Relaxed crystal structures

Li2Mn2Si2O7 (Ama2), relaxed in r2SCAN+U:
{"group": "Ama2", "cell": {"a": 13.241, "b": 8.491, "c": 5.027}, "sites": [["Li", "8c", 0.0815, 0.2037, 0], ["Mn", "4a", 0, 0, 0.476], ["Mn", "4b", 0.25, 0.0165, 0.4695], ["Si", "8c", 0.1368, 0.3561, 0.4974], ["O", "4b", 0.25, 0.2726, 0.5612], ["O", "8c", 0.0564, 0.2299, 0.6052], ["O", "8c", 0.1292, 0.0168, 0.1725], ["O", "8c", 0.1338, 0.3944, 0.1818]]}
